Relaxed structures: Im-3m Li(100) on Ibam Ti6Ge5(010)

10 cells of Li(100) on 3 of Ti6Ge5(010), with [02-1] along [100]; the film is strained by +1.9% and +0.4% in the plane and −1.7% along its normal. The learned potential PET-MAD placed the film on the substrate, for up to three pairs of terminations. DFT then relaxed up to 6 Å on each side of the interface, with the rest of the substrate held and the rest of the film rigid, and the same atoms of each slab alone.

The interface (Ge60Li70Ti72), relaxed in r2SCAN+rVV10:
202
Lattice="0 7.916 0 -15.6057 0 0 0 0 40.32" pbc="T T F"
Ge -15.601 2.789 6.794
Ge -10.399 2.789 6.794
Ge -5.197 2.789 6.794
Ge -13.004 5.13 6.788
Ge -7.802 5.13 6.788
Ge -2.6 5.13 6.788
Ti -13 2.583 6.915
Ti -7.798 2.583 6.915
Ti -2.596 2.583 6.915
Ti -10.404 5.338 6.92
Ti -5.202 5.338 6.92
Ti 0 5.338 6.92
Ti -10.404 0.961 8.544
Ti -5.202 0.961 8.544
Ti 0 0.961 8.544
Ti -13.006 6.952 8.541
Ti -7.804 6.952 8.541
Ti -2.602 6.952 8.541
Ti -14.305 3.962 9.014
Ti -11.704 3.958 9.016
Ti -9.103 3.962 9.014
Ti -6.502 3.958 9.016
Ti -3.901 3.962 9.014
Ti -1.3 3.958 9.016
Ge -13.005 1.57 9.285
Ge -7.803 1.57 9.285
Ge -2.601 1.57 9.285
Ge -10.405 6.345 9.289
Ge -5.203 6.345 9.289
Ge -0.001 6.345 9.289
Ge -15.604 2.418 10.751
Ge -10.402 2.418 10.751
Ge -5.2 2.418 10.751
Ge -13.005 5.497 10.752
Ge -7.803 5.497 10.752
Ge -2.601 5.497 10.752
Ti -14.307 0.001 11.015
Ti -11.704 0 11.015
Ti -9.105 0.001 11.015
Ti -6.503 0 11.015
Ti -3.903 0.001 11.015
Ti -1.301 0 11.015
Ti -13.005 3.061 11.861
Ti -7.803 3.061 11.861
Ti -2.601 3.061 11.861
Ti -10.404 4.855 11.861
Ti -5.202 4.855 11.861
Ti 0 4.855 11.861
Ge -13.005 0.768 13.109
Ge -7.803 0.768 13.109
Ge -2.601 0.768 13.109
Ge -10.404 7.148 13.109
Ge -5.202 7.148 13.109
Ge 0 7.148 13.109
Ti -10.404 1.917 13.191
Ti -5.202 1.917 13.191
Ti 0 1.917 13.191
Ti -13.005 5.999 13.191
Ti -7.803 5.999 13.191
Ti -2.601 5.999 13.191
Ge -14.305 3.958 14.249
Ge -11.704 3.958 14.249
Ge -9.103 3.958 14.249
Ge -6.502 3.958 14.249
Ge -3.901 3.958 14.249
Ge -1.3 3.958 14.249
Ti -13.005 1.917 15.308
Ti -7.803 1.917 15.308
Ti -2.601 1.917 15.308
Ti -10.404 5.999 15.308
Ti -5.202 5.999 15.308
Ti 0 5.999 15.308
Ge -10.404 0.768 15.39
Ge -5.202 0.768 15.39
Ge 0 0.768 15.39
Ge -13.005 7.148 15.39
Ge -7.803 7.148 15.39
Ge -2.601 7.148 15.39
Ti -10.404 3.061 16.638
Ti -5.202 3.061 16.638
Ti 0 3.061 16.638
Ti -13.005 4.855 16.638
Ti -7.803 4.855 16.638
Ti -2.601 4.855 16.638
Ti -14.305 0 17.472
Ti -11.703 0.002 17.474
Ti -9.101 0 17.477
Ti -6.502 0 17.477
Ti -3.903 0.001 17.476
Ti -1.302 7.915 17.474
Ge -13.008 2.408 17.782
Ge -7.798 2.407 17.787
Ge -2.602 2.405 17.785
Ge -15.6 5.508 17.78
Ge -10.403 5.511 17.785
Ge -5.206 5.51 17.786
Ge -10.4 1.598 19.126
Ge -5.202 1.606 19.124
Ge -0.001 1.607 19.106
Ge -13.001 6.308 19.106
Ge -7.802 6.313 19.127
Ge -2.604 6.318 19.122
Ti -14.305 3.959 19.507
Ti -11.703 3.953 19.496
Ti -9.104 3.955 19.497
Ti -6.502 3.959 19.513
Ti -3.9 3.962 19.498
Ti -1.301 3.963 19.49
Ti -13 0.993 20.102
Ti -7.8 0.991 20.124
Ti -2.606 1.005 20.127
Ti -10.397 6.912 20.13
Ti -5.205 6.93 20.119
Ti -0.002 6.92 20.1
Ti -15.599 2.121 21.597
Ti -10.406 2.106 21.635
Ti -5.199 2.126 21.627
Ge -12.989 3.131 21.646
Ge -7.822 3.144 21.648
Ge -2.586 3.173 21.641
Ge -10.406 4.744 21.645
Ge -5.186 4.782 21.646
Ge -0.021 4.781 21.646
Ti -13.007 5.789 21.595
Ti -7.803 5.798 21.633
Ti -2.602 5.811 21.63
Ge -11.709 -0.001 22.28
Ge -9.092 0.006 22.311
Ge -6.499 0.002 22.311
Ge -3.911 0.001 22.303
Ge -14.303 7.909 22.261
Ge -1.293 7.911 22.274
Li -2.593 1.675 23.615
Li -10.387 6.242 23.615
Li -7.788 1.678 23.695
Li -14.304 3.952 23.705
Li -6.503 3.963 23.73
Li -5.209 6.242 23.709
Li -13.003 1.651 23.753
Li -11.755 4.008 23.844
Li -3.846 4.014 23.809
Li -0.018 6.259 23.759
Li -9.156 3.902 23.852
Li -1.257 3.916 23.866
Li -15.591 1.039 24.288
Li -12.989 6.835 24.295
Li -10.405 0.926 24.509
Li -5.207 1.105 24.485
Li -7.794 6.849 24.506
Li -2.631 7.013 24.485
Li -5.165 3.475 26.328
Li -15.01 2.74 26.36
Li -7.759 4.512 26.381
Li -13.918 5.237 26.385
Li -2.709 2.019 26.466
Li -10.338 5.963 26.526
Li -11.303 2.827 26.57
Li -1.97 5.168 26.558
Li -0.497 0.004 26.72
Li -8.118 1.136 26.712
Li -5.048 6.953 26.725
Li -12.798 0.046 26.757
Li -10.533 0.103 28.707
Li -2.73 0.103 28.707
Li -13.654 1.686 28.707
Li -5.851 1.686 28.707
Li -8.972 3.269 28.707
Li -1.169 3.269 28.707
Li -12.093 4.852 28.707
Li -4.29 4.852 28.707
Li -15.214 6.436 28.707
Li -7.411 6.436 28.707
Li -8.193 0.896 30.364
Li -0.39 0.896 30.364
Li -11.314 2.479 30.364
Li -3.511 2.479 30.364
Li -14.435 4.062 30.364
Li -6.632 4.062 30.364
Li -9.753 5.645 30.364
Li -1.95 5.645 30.364
Li -12.874 7.228 30.364
Li -5.071 7.228 30.364
Li -10.532 0.108 32.002
Li -2.729 0.108 32.002
Li -13.653 1.691 32.002
Li -5.85 1.691 32.002
Li -8.971 3.275 32.002
Li -1.168 3.275 32.002
Li -12.092 4.858 32.002
Li -4.29 4.858 32.002
Li -15.214 6.441 32.002
Li -7.411 6.441 32.002
Li -8.192 0.9 33.819
Li -0.389 0.9 33.819
Li -11.313 2.483 33.819
Li -3.51 2.483 33.819
Li -14.434 4.066 33.819
Li -6.632 4.066 33.819
Li -9.753 5.649 33.819
Li -1.95 5.649 33.819
Li -12.874 7.233 33.819
Li -5.071 7.233 33.819

The strained slab of Im-3m Li(100) alone (Li70), relaxed in r2SCAN+rVV10:
70
Lattice="0 7.916 0 -15.6057 0 0 0 0 24" pbc="T T F"
Li -8.207 0.918 6.886
Li -0.404 0.918 6.886
Li -11.328 2.501 6.886
Li -3.525 2.501 6.886
Li -14.449 4.085 6.886
Li -6.646 4.085 6.886
Li -9.767 5.668 6.886
Li -1.964 5.668 6.886
Li -12.888 7.251 6.886
Li -5.086 7.251 6.886
Li -10.546 0.126 8.704
Li -2.744 0.126 8.704
Li -13.668 1.71 8.704
Li -5.865 1.71 8.704
Li -8.986 3.293 8.704
Li -1.183 3.293 8.704
Li -12.107 4.876 8.704
Li -4.304 4.876 8.704
Li -15.228 6.459 8.704
Li -7.425 6.459 8.704
Li -8.206 0.915 10.342
Li -0.403 0.915 10.342
Li -11.327 2.498 10.342
Li -3.524 2.498 10.342
Li -14.448 4.081 10.342
Li -6.645 4.081 10.342
Li -9.767 5.664 10.342
Li -1.964 5.664 10.342
Li -12.888 7.247 10.342
Li -5.085 7.247 10.342
Li -10.547 0.121 12.002
Li -2.744 0.121 12.002
Li -13.668 1.704 12.002
Li -5.865 1.704 12.002
Li -8.986 3.288 12.002
Li -1.183 3.288 12.002
Li -12.107 4.871 12.002
Li -4.304 4.871 12.002
Li -15.228 6.454 12.002
Li -7.426 6.454 12.002
Li -8.207 0.914 13.659
Li -0.404 0.914 13.659
Li -11.328 2.497 13.659
Li -3.525 2.497 13.659
Li -14.449 4.081 13.659
Li -6.646 4.081 13.659
Li -9.767 5.664 13.659
Li -1.964 5.664 13.659
Li -12.888 7.247 13.659
Li -5.085 7.247 13.659
Li -10.546 0.127 15.296
Li -2.743 0.127 15.296
Li -13.667 1.71 15.296
Li -5.864 1.71 15.296
Li -8.985 3.293 15.296
Li -1.183 3.293 15.296
Li -12.107 4.876 15.296
Li -4.304 4.876 15.296
Li -15.228 6.46 15.296
Li -7.425 6.46 15.296
Li -8.206 0.918 17.114
Li -0.404 0.918 17.114
Li -11.328 2.502 17.114
Li -3.525 2.502 17.114
Li -14.449 4.085 17.114
Li -6.646 4.085 17.114
Li -9.767 5.668 17.114
Li -1.964 5.668 17.114
Li -12.888 7.251 17.114
Li -5.085 7.251 17.114

The interface (Ge60Li70Ti72), relaxed in r2SCAN+rVV10:
202
Lattice="0 7.916 0 -15.6057 0 0 0 0 40.32" pbc="T T F"
Ge -11.7 0.007 6.815
Ge -6.499 0.007 6.815
Ge -1.297 0.007 6.815
Ge -14.301 7.912 6.815
Ge -9.099 7.912 6.815
Ge -3.897 7.912 6.815
Ti -13.008 2.16 7.432
Ti -7.806 2.16 7.432
Ti -2.604 2.16 7.432
Ti -10.408 5.759 7.431
Ti -5.206 5.759 7.431
Ti -0.004 5.759 7.431
Ge -10.405 3.044 7.483
Ge -5.203 3.044 7.483
Ge -0.002 3.044 7.483
Ge -13.002 4.876 7.486
Ge -7.801 4.876 7.486
Ge -2.599 4.876 7.486
Ti -10.403 0.971 9.046
Ti -5.201 0.971 9.046
Ti 0.001 0.971 9.046
Ti -13.002 6.945 9.046
Ti -7.8 6.945 9.046
Ti -2.598 6.945 9.046
Ti -14.305 3.961 9.61
Ti -11.704 3.955 9.613
Ti -9.103 3.961 9.61
Ti -6.502 3.955 9.613
Ti -3.901 3.961 9.61
Ti -1.3 3.955 9.613
Ge -13.007 1.6 9.969
Ge -7.805 1.6 9.969
Ge -2.603 1.6 9.969
Ge -10.404 6.315 9.969
Ge -5.202 6.315 9.969
Ge 0 6.315 9.969
Ge -15.603 2.409 11.338
Ge -10.401 2.409 11.338
Ge -5.199 2.409 11.338
Ge -13.003 5.505 11.339
Ge -7.801 5.505 11.339
Ge -2.599 5.505 11.339
Ti -14.305 0 11.629
Ti -11.704 0 11.629
Ti -9.103 0 11.629
Ti -6.502 0 11.629
Ti -3.901 0 11.629
Ti -1.3 0 11.629
Ti -13.005 3.061 12.465
Ti -7.803 3.061 12.465
Ti -2.601 3.061 12.465
Ti -10.404 4.855 12.465
Ti -5.202 4.855 12.465
Ti 0 4.855 12.465
Ge -13.005 0.768 13.713
Ge -7.803 0.768 13.713
Ge -2.601 0.768 13.713
Ge -10.404 7.148 13.713
Ge -5.202 7.148 13.713
Ge 0 7.148 13.713
Ti -10.404 1.917 13.795
Ti -5.202 1.917 13.795
Ti 0 1.917 13.795
Ti -13.005 5.999 13.795
Ti -7.803 5.999 13.795
Ti -2.601 5.999 13.795
Ge -14.305 3.958 14.853
Ge -11.704 3.958 14.853
Ge -9.103 3.958 14.853
Ge -6.502 3.958 14.853
Ge -3.901 3.958 14.853
Ge -1.3 3.958 14.853
Ti -13.005 1.917 15.912
Ti -7.803 1.917 15.912
Ti -2.601 1.917 15.912
Ti -10.404 5.999 15.912
Ti -5.202 5.999 15.912
Ti 0 5.999 15.912
Ge -10.404 0.768 15.994
Ge -5.202 0.768 15.994
Ge 0 0.768 15.994
Ge -13.005 7.148 15.994
Ge -7.803 7.148 15.994
Ge -2.601 7.148 15.994
Ti -15.603 3.045 17.26
Ti -10.401 3.041 17.252
Ti -5.203 3.041 17.252
Ti -13.008 4.873 17.261
Ti -7.802 4.881 17.255
Ti -2.596 4.875 17.254
Ti -11.705 0.006 18.084
Ti -9.103 0.004 18.088
Ti -3.898 0.002 18.083
Ti -14.304 7.909 18.08
Ti -6.502 7.914 18.084
Ti -1.298 7.906 18.08
Ge -12.998 2.432 18.39
Ge -2.603 2.439 18.381
Ge -7.801 2.453 18.37
Ge -10.409 5.468 18.373
Ge -5.191 5.474 18.382
Ge 0 5.488 18.406
Ge -15.603 1.577 19.738
Ge -5.203 1.606 19.75
Ge -10.413 1.607 19.777
Ge -13.013 6.326 19.755
Ge -7.798 6.323 19.776
Ge -2.592 6.313 19.752
Ti -14.29 3.942 20.163
Ti -1.3 3.935 20.172
Ti -11.704 3.971 20.19
Ti -9.102 3.961 20.174
Ti -6.5 3.962 20.167
Ti -3.898 3.957 20.19
Ti -7.807 0.945 20.561
Ti -2.624 0.93 20.605
Ti -10.394 6.99 20.557
Ti -5.223 6.998 20.595
Ti -12.985 0.94 20.656
Ti -15.603 6.99 20.733
Ti -0.011 2.218 22.169
Ti -10.413 2.421 22.209
Ti -5.213 2.382 22.177
Ti -7.767 5.497 22.203
Ti -13.018 5.645 22.198
Ti -2.553 5.572 22.178
Ge -7.809 2.795 22.347
Ge -15.577 4.885 22.304
Ge -10.382 5.144 22.332
Ge -2.616 2.818 22.396
Ge -13.004 2.903 22.402
Ge -5.194 5.107 22.354
Li -11.054 7.647 23.132
Li -7.265 0.355 23.2
Li -2.013 0.409 23.196
Li -4.547 7.54 23.228
Li -13.65 0.608 23.39
Li -15.559 6.736 23.838
Li -9.057 3.929 24.298
Li -1.266 3.869 24.338
Li -3.926 4.181 24.284
Li -11.614 4.419 24.402
Li -6.561 3.506 24.591
Li -14.309 3.834 24.554
Li -9.495 6.396 24.583
Li -8.985 1.285 24.822
Li -6.019 6.215 24.805
Li -3.629 1.759 24.878
Li -11.852 1.911 24.936
Li -2.549 6.269 25.296
Li -0.553 1.056 25.432
Li -13.039 6.761 25.411
Li -6.227 1.186 26.385
Li -7.918 6.078 26.792
Li -0.019 6.053 26.786
Li -10.858 7.801 26.848
Li -13.966 1.525 26.87
Li -9.611 3.139 26.892
Li -1.756 3.165 26.976
Li -12.521 4.498 27.035
Li -4.724 4.534 26.965
Li -3.322 0.004 27.063
Li -8.671 0.645 28.584
Li -0.868 0.645 28.584
Li -11.792 2.228 28.584
Li -3.99 2.228 28.584
Li -14.913 3.811 28.584
Li -7.111 3.811 28.584
Li -10.232 5.394 28.584
Li -2.429 5.394 28.584
Li -13.353 6.977 28.584
Li -5.55 6.977 28.584
Li -14.134 1.438 30.241
Li -6.331 1.438 30.241
Li -9.452 3.021 30.241
Li -1.649 3.021 30.241
Li -12.573 4.604 30.241
Li -4.771 4.604 30.241
Li -7.892 6.187 30.241
Li -0.089 6.187 30.241
Li -11.013 7.77 30.241
Li -3.21 7.77 30.241
Li -8.671 0.65 31.878
Li -0.868 0.65 31.878
Li -11.792 2.233 31.878
Li -3.989 2.233 31.878
Li -14.913 3.817 31.878
Li -7.11 3.817 31.878
Li -10.231 5.4 31.878
Li -2.428 5.4 31.878
Li -13.352 6.983 31.878
Li -5.549 6.983 31.878
Li -14.134 1.442 33.696
Li -6.331 1.442 33.696
Li -9.452 3.025 33.696
Li -1.649 3.025 33.696
Li -12.573 4.608 33.696
Li -4.77 4.608 33.696
Li -7.891 6.191 33.696
Li -0.089 6.191 33.696
Li -11.013 7.775 33.696
Li -3.21 7.775 33.696
